Relaxed structures: amorphous Si28Ge5Se46Te21

A learned potential made each cell by melting and quenching, and DFT then relaxed it at 0 K.

A cell of the glass, with its volume free (5 Ge, 46 Se, 28 Si and 21 Te atoms), relaxed in r2SCAN+rVV10:
100
Lattice="14.8741 0 0 0 14.8741 0 0 0 14.8741" pbc="T T T"
Se 2.799 3.875 0.13
Si 12.004 1.115 0.328
Ge 4.275 5.865 0.695
Ge 13.306 6.635 0.69
Se 5.947 12.434 0.926
Te 6.85 4.005 1.602
Si 5.952 1.679 1.742
Se 11.003 2.618 1.77
Se 13.197 14.752 1.842
Se 9.417 8.337 2.51
Se 9.456 12.059 2.492
Te 8.018 0.516 2.602
Se 5.195 9.073 2.622
Si 4.968 11.372 2.664
Si 7.368 12.999 2.652
Se 2.715 11.575 2.919
Si 12.58 1.691 3.122
Se 4.219 1.854 3.202
Se 3.675 5.677 3.169
Se 14.277 3.218 3.434
Se 1.318 8.101 3.355
Si 5.096 3.983 3.5
Si 3.154 9.433 3.582
Si 9.687 10.202 3.813
Te 12.728 6.865 4.005
Si 10.189 6.957 4.187
Se 9.408 4.878 4.273
Se 11.876 10.726 4.363
Se 6.104 12.316 4.418
Se 11.533 1.003 5.042
Ge 7.213 6.038 4.973
Si 12.617 8.893 5.505
Se 6.005 3.978 5.556
Si 14.581 2.95 5.682
Si 1.591 8.147 5.654
Se 8.386 9.964 5.688
Se 0.002 14.153 5.726
Se 3.577 9.241 5.813
Se 1.949 2.608 6.104
Si 13.447 1.008 6.244
Si 9.521 8.032 6.208
Se 3.678 14.233 6.446
Te 14.736 9.699 6.578
Si 1.708 0.438 6.676
Se 2.158 6.185 6.709
Se 13.61 4.579 6.981
Se 8.122 6.639 7.386
Se 11.425 8.42 7.405
Te 9.015 2.561 7.614
Si 0.502 5.494 8.106
Ge 10.043 4.965 8.317
Se 12.937 1.157 8.459
Si 3.158 13.313 8.475
Se 2.139 11.325 8.629
Se 13.509 12.264 8.782
Te 5.24 9.079 8.946
Se 5.496 3.414 8.99
Se 1.573 0.17 9.078
Se 14.459 7.225 9.306
Si 14.152 14.343 9.372
Se 1.427 4.013 9.544
Si 7.635 2.869 9.648
Se 5.019 13.02 9.704
Se 10.091 13.341 9.804
Se 9.121 9.544 9.879
Si 3.951 10.936 10.027
Si 12.17 12.806 10.603
Se 12.615 3.983 10.826
Te 8.794 4.794 10.773
Te 2.923 5.724 10.778
Si 4.562 3.82 11.032
Si 13.418 6.137 11.033
Si 9.61 11.479 11.02
Se 11.64 7.581 11.11
Te 5.913 7.698 11.191
Te 7.488 0.993 11.338
Se 13.477 14.457 11.527
Se 3.428 1.987 11.792
Si 7.886 9.163 11.76
Te 0.349 10.35 12.11
Se 11.641 11.207 12.104
Ge 2.935 10.818 12.232
Te 9.822 2.117 12.316
Te 7.55 11.587 12.468
Te 3.164 13.382 12.646
Se 5.864 4.311 12.84
Si 12.97 4.075 13.082
Te 14.845 5.78 13.132
Si 11.02 7.51 13.298
Se 8.798 8.024 13.562
Si 4.317 2.824 13.758
Te 10.514 14.601 13.821
Se 13.745 2.22 14.102
Te 4.094 9.783 14.311
Te 11.069 5.203 14.451
Te 1.168 13.718 14.546
Se 5.288 0.901 14.583
Se 12.31 8.709 14.717
Te 0.282 11.114 14.726
Te 2.333 7.741 14.784

A cell of the glass, with its volume free (5 Ge, 46 Se, 28 Si and 21 Te atoms), relaxed in r2SCAN+rVV10:
100
Lattice="15.0257 0 0 0 15.0257 0 0 0 15.0257" pbc="T T T"
Se 14.434 7.761 0.397
Te 1.28 11.107 0.511
Te 7.023 2.116 0.676
Te 10.44 9.336 0.82
Te 11.205 0.536 0.872
Se 11.99 5.214 0.988
Te 4.318 13.8 0.982
Se 0.438 4.151 1.245
Ge 10.692 11.973 1.368
Si 14.179 12.169 1.351
Se 3.002 7.801 1.636
Si 1.025 8.868 1.588
Se 6.673 9.616 1.567
Si 14.065 5.942 1.713
Se 0.028 14.286 1.675
Si 13.317 0.659 2.237
Si 14.471 2.704 2.712
Se 9.634 3.116 3.069
Si 11.293 4.646 3.061
Te 13.074 11.041 3.208
Te 8.125 10.542 3.466
Se 6.637 5.24 3.794
Te 3.741 10.963 3.981
Ge 2.742 7.574 4.051
Te 0.422 9.114 4.086
Te 1.246 1.744 4.194
Te 14.155 6.519 4.199
Se 12.477 0.275 4.33
Se 13.119 3.853 4.274
Te 2.962 5.031 4.253
Se 10.39 6.332 4.274
Si 8.741 4.748 4.445
Ge 6.078 11.653 4.734
Te 6.09 14.354 5.028
Se 4.46 8.765 5.241
Si 14.522 0.325 5.347
Se 0.052 13.185 5.864
Si 6.276 4.655 6
Te 9.892 12.781 6.138
Se 4.899 2.925 6.483
Se 8.426 4.178 6.626
Si 3.456 4.779 6.752
Se 8.892 8.753 6.814
Se 12.357 10.047 6.826
Te 3.75 14.118 6.81
Ge 7.486 13.266 7.01
Se 5.189 6.341 7.087
Se 6.284 11.246 7.13
Si 10.177 10.566 7.346
Se 14.393 1.275 7.428
Se 14.422 7.158 7.906
Si 14.805 14.136 7.92
Se 1.899 4.718 8.213
Si 12.775 8.602 8.571
Se 7.267 14.8 8.806
Se 1.773 13.571 8.946
Si 5.029 14.329 9.024
Si 9.286 8.52 9.078
Se 10.732 1.224 9.288
Te 13.059 13.017 9.34
Se 11.136 7.211 9.359
Se 2.445 8.82 9.516
Se 9.758 10.726 9.591
Si 0.323 8.053 9.798
Te 7.184 7.458 9.941
Se 4.129 1.148 10.06
Se 9.307 4.446 10.149
Se 4.817 12.327 10.168
Se 13.824 9.671 10.3
Si 12.229 0.023 10.508
Se 0.765 2.03 10.461
Si 2.122 0.201 10.586
Si 10.719 2.844 10.905
Se 4.148 5.674 11.066
Se 12.86 3.608 11.274
Si 2.698 7.408 11.289
Si 13.784 1.522 11.45
Se 0.572 6.648 11.573
Se 6.396 3.6 12.02
Se 10.968 14.158 12.226
Si 8.571 4.181 12.305
Ge 4.559 13.221 12.368
Si 7.295 7.516 12.481
Se 6.319 14.805 12.686
Te 2.123 14.056 12.787
Se 9.774 2.354 12.94
Si 5.096 6.701 12.9
Se 7.549 9.757 12.876
Se 3.645 8.485 13.078
Se 14.252 0.693 13.541
Te 9.054 6.194 13.721
Si 12.396 14.438 13.975
Se 3.74 2.184 14.065
Si 5.588 3.529 14.176
Te 4.93 11.639 14.401
Se 12.763 12.215 14.499
Si 5.356 0.604 14.564
Te 8.594 12.719 14.833
Se 5.043 5.596 14.928
Si 8.275 10.258 15.024

A cell of the glass, with its volume free (5 Ge, 46 Se, 28 Si and 21 Te atoms), relaxed in r2SCAN+rVV10:
100
Lattice="14.7561 0 0 0 14.7561 0 0 0 14.7561" pbc="T T T"
Se 8.675 14.332 0.139
Se 6.434 8.247 0.17
Se 9.896 6.788 0.447
Ge 5.98 1.133 0.452
Te 3.544 2.705 0.572
Te 0.424 7.809 0.565
Se 11.725 12.804 0.871
Se 7.02 4.619 1.183
Ge 9.14 1.818 1.442
Si 13.908 13.139 1.437
Se 11.598 1.619 1.539
Se 4.127 6.288 1.827
Te 1.705 0.894 1.968
Se 11.799 9.23 2.003
Te 0.573 11.12 2.046
Se 5.787 13.127 2.141
Si 8.069 13.447 2.099
Si 8.669 5.904 2.205
Se 12.707 5.932 2.519
Si 11.102 11.331 2.508
Si 3.473 4.285 2.586
Se 8.816 11.377 2.717
Ge 0.459 6.795 3.059
Te 1.064 4.228 3.316
Se 7.396 7.458 3.329
Si 13.469 10.018 3.386
Ge 2.908 7.479 3.54
Si 12.05 1.033 3.637
Se 9.618 4.353 3.625
Te 4.091 9.865 3.59
Se 8.251 0.439 3.694
Te 14.157 14.312 3.704
Te 3.978 0.943 4.237
Si 11.851 4.781 4.192
Te 5.069 3.447 4.412
Se 12.199 11.57 4.513
Se 12.918 2.779 4.795
Te 14.426 8.439 5.027
Si 10.161 0.339 5.069
Si 8.146 7.771 5.466
Se 10.253 8.604 5.647
Te 4.005 6.569 5.814
Si 4.694 8.971 5.845
Te 1.854 13.106 6.209
Se 9.746 13.139 6.223
Se 6.895 9.462 6.336
Se 5.813 12.917 6.416
Te 2.365 1.016 6.52
Te 12.299 5.426 6.632
Te 10.051 2.307 6.654
Se 8.252 5.981 6.895
Si 10.361 6.876 7.138
Si 3.872 12.337 7.473
Se 12.988 14.314 7.697
Te 3.429 9.909 7.828
Si 10.97 13.347 8.184
Se 6.294 1.37 8.318
Si 6.127 13.849 8.48
Si 8.551 1.588 8.555
Se 1.118 4.022 8.66
Se 11.163 11.155 8.838
Se 0.182 10.86 8.999
Se 3.46 6.742 9.428
Se 14.475 7.145 9.359
Te 10.91 7.345 9.528
Se 4.192 13.299 9.532
Se 1.169 0.388 9.615
Si 9.395 14.402 9.571
Se 7.768 12.81 9.672
Si 13.66 0.135 9.8
Se 8.98 3.394 9.918
Si 1.455 5.818 10.051
Te 8.44 8.461 10.115
Si 13.027 11.371 10.145
Si 0.611 2.507 10.29
Si 0.101 9.098 10.479
Se 13.096 2.204 10.583
Se 5.309 9.194 11.343
Se 13.045 13.327 11.349
Si 3.567 7.707 11.478
Se 10.064 0.131 11.715
Se 13.059 9.744 11.747
Ge 8.91 2.168 11.953
Se 1.679 8.891 12.105
Se 1.816 2.87 12.184
Se 7.597 5.878 12.285
Si 1.693 5.184 12.364
Se 9.226 9.145 12.437
Se 6.642 2.526 12.928
Se 3.716 6.054 13.053
Si 5.654 9.86 13.52
Se 7.089 11.638 13.503
Se 4.673 14.514 13.622
Se 10.017 3.389 13.686
Si 8.244 7.514 13.737
Si 7.876 4.273 13.858
Te 14.604 5.413 14.053
Te 0.087 14.687 14.488
Te 3.607 10.862 14.565
Si 5.374 12.648 14.641

A cell of the glass, with its volume free (5 Ge, 46 Se, 28 Si and 21 Te atoms), relaxed in r2SCAN+rVV10:
100
Lattice="15.041 0 0 0 15.041 0 0 0 15.041" pbc="T T T"
Se 8.244 11.372 0.091
Se 5.888 14.882 0.559
Se 8.32 2.815 0.719
Ge 0.181 9.976 0.884
Se 12.715 10.413 0.907
Se 13.113 14.257 1.251
Te 4.69 4.02 1.371
Ge 0.213 13.312 1.599
Te 0.04 7.341 2.094
Te 3.471 10.439 2.059
Te 9.822 14.463 2.091
Se 2.59 6.845 2.287
Si 8.09 11.126 2.363
Si 7.29 14.58 2.358
Si 6.862 3.24 2.5
Te 2.496 3.014 2.598
Se 7.239 8.988 2.553
Se 2.179 14.241 2.551
Se 10.665 7.144 3.046
Se 14.456 1.724 3.338
Te 14.943 11.34 3.346
Se 6.622 12.624 3.354
Se 10.915 3.178 3.464
Si 2.337 12.149 3.5
Se 10.005 10.794 3.589
Se 7.617 4.861 3.719
Si 2.981 8.581 3.738
Se 6.752 1.258 3.802
Si 9.118 8.686 3.851
Si 11.084 5.292 4.391
Si 12.977 3.076 4.458
Se 13.395 5.311 4.589
Te 2.241 4.39 5.027
Se 4.705 8.388 5.198
Se 1.243 8.542 5.256
Se 3.619 0.759 5.491
Si 14.995 1.205 5.522
Se 3.426 12.1 5.479
Ge 8.49 2.573 5.729
Se 8.289 8.232 5.923
Se 11.901 8.702 6.13
Se 0.246 14.029 6.055
Si 1.965 2.179 6.164
Si 2.531 14.014 6.346
Se 13.147 2.071 6.531
Se 9.611 0.47 6.614
Si 2.992 8.216 6.748
Te 10.236 5.009 6.76
Si 10.164 7.502 7.037
Se 6.466 13.528 7.037
Se 14.526 10.685 7.27
Se 6.64 2.367 7.401
Si 7.652 0.388 7.696
Te 3.457 6.127 8.115
Si 13.034 9.128 8.054
Se 1.862 2.461 8.447
Se 3.048 13.759 8.541
Te 2.747 9.87 8.627
Se 6.374 8.476 8.737
Se 12.81 13.901 8.718
Te 13.894 6.966 9.044
Se 8.703 11.295 9.095
Si 13.633 11.801 9.062
Si 7.085 12.932 9.132
Si 1.653 0.335 9.3
Se 9.841 7.878 9.259
Si 4.27 8.083 9.524
Se 11.993 10.378 9.66
Se 7.816 14.909 9.938
Si 14.617 14.458 10.006
Si 7.053 10.165 10.144
Ge 11.666 6.699 10.384
Te 11.029 4.157 10.489
Se 5.551 11.853 10.483
Se 7.104 5.606 10.709
Te 0.354 12.173 10.801
Se 2.513 0.49 11.428
Se 0.659 3.793 11.485
Se 13.74 0.685 11.672
Se 4.247 7.894 11.796
Si 6.475 7.323 12.095
Se 7.793 9.194 12.085
Si 0.709 1.621 12.198
Te 5.982 2.502 12.617
Si 7.515 4.512 12.686
Te 11.708 7.955 12.748
Te 14.393 8.436 12.892
Te 10.016 4.013 13.006
Te 11.394 12.766 13.095
Se 8.688 -0.001 13.259
Si 0.581 4.117 13.726
Se 2.006 5.828 14.191
Te 0.485 12.535 14.167
Si 7.223 1.283 14.436
Te 6.89 6.328 14.357
Se 13.596 4.886 14.493
Si 14.975 6.68 14.633
Te 1.057 1.857 14.671
Ge 9.484 13.399 14.792
Si 13.06 12.388 14.884

A cell of the glass, with its volume free (5 Ge, 46 Se, 28 Si and 21 Te atoms), relaxed in r2SCAN+rVV10:
100
Lattice="14.9792 0 0 0 14.9792 0 0 0 14.9792" pbc="T T T"
Te 12.536 0.489 0.12
Ge 3.991 12.502 0.24
Te 10.371 3.399 0.262
Si 10.54 13.981 0.365
Si 8.249 2.086 0.505
Se 8.401 14.776 0.727
Te 0.118 2.851 1.129
Ge 8.804 7.336 1.423
Si 2.592 3.21 1.638
Se 9.13 9.705 1.574
Te 11.26 6.389 1.685
Si 14.868 7.103 1.756
Si 12.847 8.333 1.765
Se 1.648 8.548 1.947
Si 12.956 11.346 2.172
Se 5.02 13.556 2.233
Se 6.914 2.716 2.268
Se 3.313 5.271 2.32
Te 10.793 12.611 2.453
Se 14.754 12.716 2.627
Se 4.843 9.823 2.742
Te 7.03 6.376 3.076
Se 3.174 1.663 3.227
Se 10.012 0.875 3.59
Te 14.58 5.395 3.646
Se 12.734 9.624 3.659
Si 8.333 9.923 3.708
Si 5.397 11.878 3.672
Si 6.434 8.657 3.907
Si 8.099 2.042 4.108
Se 7.643 12.02 4.27
Ge 2.113 5.066 4.396
Si 0.528 12.04 4.685
Se 1.378 9.935 4.892
Si 3.387 3.073 5.002
Te 2.258 13.81 5.095
Se 5.45 4.117 5.234
Se 6.834 0.65 5.428
Se 9.117 3.701 5.354
Se 9.695 9.098 5.364
Si 10.64 1.979 5.477
Se 12.785 2.777 5.627
Te 4.347 12.294 5.942
Te 2.66 6.796 6.235
Se 5.935 8.648 6.151
Se 13.954 12.018 6.386
Si 5.852 2.346 6.654
Si 8.009 9.252 6.913
Si 0.281 10.2 6.861
Te 3.436 1.767 7.156
Se 10.694 0.522 7.265
Se 13.975 8.448 7.525
Si 12.475 1.882 7.707
Te 0.999 5.205 7.843
Se 8.009 11.316 7.949
Se 14.46 1.035 8.463
Se 1.832 10.269 8.55
Te 7.221 2.951 8.673
Se 8.464 7.928 8.716
Se 11.794 3.621 9.014
Si 0.336 8.73 9.356
Te 6.853 0.382 9.551
Se 11.99 6.816 9.635
Si 8.958 9.998 9.552
Se 11.171 10.516 9.726
Te 1.344 6.559 10.162
Te 5.16 12.177 10.279
Te 4.332 0.985 10.641
Si 14.074 1.254 10.728
Si 12.044 8.736 10.867
Si 12.21 2.69 11.05
Se 5.148 8.352 11.128
Se 9.223 4.926 11.386
Te 14.256 9.789 11.364
Se 13.605 14.132 11.505
Te 1.208 2.33 11.611
Si 11.251 5.953 11.627
Se 10.487 1.318 11.694
Si 6.129 10.339 11.728
Se 8.387 10.338 11.716
Si 4.265 13.83 11.97
Se 2.064 13.178 12.185
Se 12.777 4.427 12.46
Se 11.18 7.899 12.832
Si 11.825 14.776 12.766
Si 4.326 8.676 13.227
Se 2.19 9.463 13.316
Se 10.604 12.92 13.295
Se 7.033 2.911 13.709
Ge 8.681 4.652 13.719
Se 5.39 14.04 13.882
Se 5.78 10.286 14.001
Ge 1.393 1.665 14.146
Se 7.972 6.88 14.207
Se 4.132 6.82 14.508
Te 1.413 14.007 14.491
Se 3.538 2.644 14.624
Se 0.284 6.336 14.587
Si 2.048 7.755 14.821
Te 13.105 10.111 14.967

A cell of the glass, with its volume free (5 Ge, 46 Se, 28 Si and 21 Te atoms), relaxed in r2SCAN+rVV10:
100
Lattice="14.7881 0 0 0 14.7881 0 0 0 14.7881" pbc="T T T"
Se 1.526 7.207 0.117
Se 8.222 10.251 0.091
Se 6.644 13.501 0.303
Te 0.402 0.47 0.523
Se 8.992 5.443 0.921
Se 11.209 2.43 1.319
Se 5.208 4.28 1.471
Se 10.024 12.691 1.823
Si 2.955 4.305 1.881
Se 14.187 4.375 2.138
Si 2.403 7.668 2.218
Si 9.035 10.623 2.23
Te 3.389 12.543 2.31
Si 0.094 2.201 2.367
Se 4.474 8.675 2.423
Se 10.491 8.874 2.611
Se 2.393 2.213 2.708
Si 12.339 3.4 3.026
Si 9.067 4.672 3.063
Se 1.111 9.326 3.079
Se 8.008 2.671 3.34
Si 3.176 10.293 3.415
Si 6.282 4.17 3.515
Se 2.35 5.798 3.506
Se 7.483 6.092 3.918
Se 13.39 1.593 4.026
Te 7.32 10.754 3.994
Te 1.594 13.609 4.1
Se 11.05 4.843 4.237
Si 11.067 9.533 4.729
Se 11.287 11.751 4.874
Se 13.107 8.508 5.013
Ge 8.947 12.67 5.169
Te 4.752 3.528 5.372
Te 3.854 10.318 5.876
Te 3.402 14.626 5.916
Se 9.67 1.048 6.214
Se 9.666 8.504 6.24
Se 6.514 6.941 7.01
Si 6.073 4.707 7.138
Si 3.125 12.42 7.051
Si 13.134 8.473 7.286
Se 12.502 2.7 7.68
Se 8.192 4.072 7.734
Te 0.825 8.321 7.81
Si 8.308 1.806 7.901
Te 8.675 12.084 7.856
Ge 14.448 0.257 7.986
Se 6.267 0.752 7.961
Si 11.074 0.934 8.017
Si 9.945 9.972 7.964
Te 0.751 12.333 8.102
Se 12.273 13.833 8.184
Se 12.399 6.535 8.302
Se 12.237 10.298 8.308
Te 1.015 4.356 8.846
Se 4.496 4.721 8.796
Se 4.355 12.308 9.002
Si 5.59 6.694 9.081
Si 14.52 6.527 9.172
Se 4.415 8.536 9.595
Se 9.573 1.204 9.715
Ge 13.8 3.011 9.679
Se 9.226 8.657 9.717
Si 2.35 12.173 10.094
Si 5.738 1.08 10.176
Se 3.501 1.578 10.306
Se 14.631 0.941 10.559
Se 6.919 6.447 10.932
Se 12.39 4.224 11.137
Se 1.83 10.189 11.099
Te 7.768 10.27 11.078
Se 6.558 2.902 11.281
Si 5.963 8.483 11.317
Se 13.303 12.344 11.265
Se 6.475 14.062 11.371
Ge 12.395 14.709 11.458
Te 14.752 7.318 11.56
Ge 10.821 11.17 11.747
Se 2.294 13.572 11.89
Si 4.425 2.677 12.14
Si 13.785 5.277 12.632
Te 9.892 2.937 12.738
Te 3.851 5.084 12.673
Se 9.776 13.25 12.841
Si 2.234 11.511 12.912
Si 6.451 0.295 13.436
Se 0.42 3.71 13.518
Te 4.837 8.355 13.545
Si 13.497 11.983 13.532
Te 4.564 11.077 13.843
Se 4.397 1.257 13.938
Te 12.015 10.087 13.941
Te 12.126 6.19 14.279
Te 12.695 14.379 14.323
Te 8.334 1.491 14.53
Si 2.09 4.998 14.508
Se 0.702 11.477 14.586
Si 10.653 4.208 14.746
Si 8.754 12.482 14.732
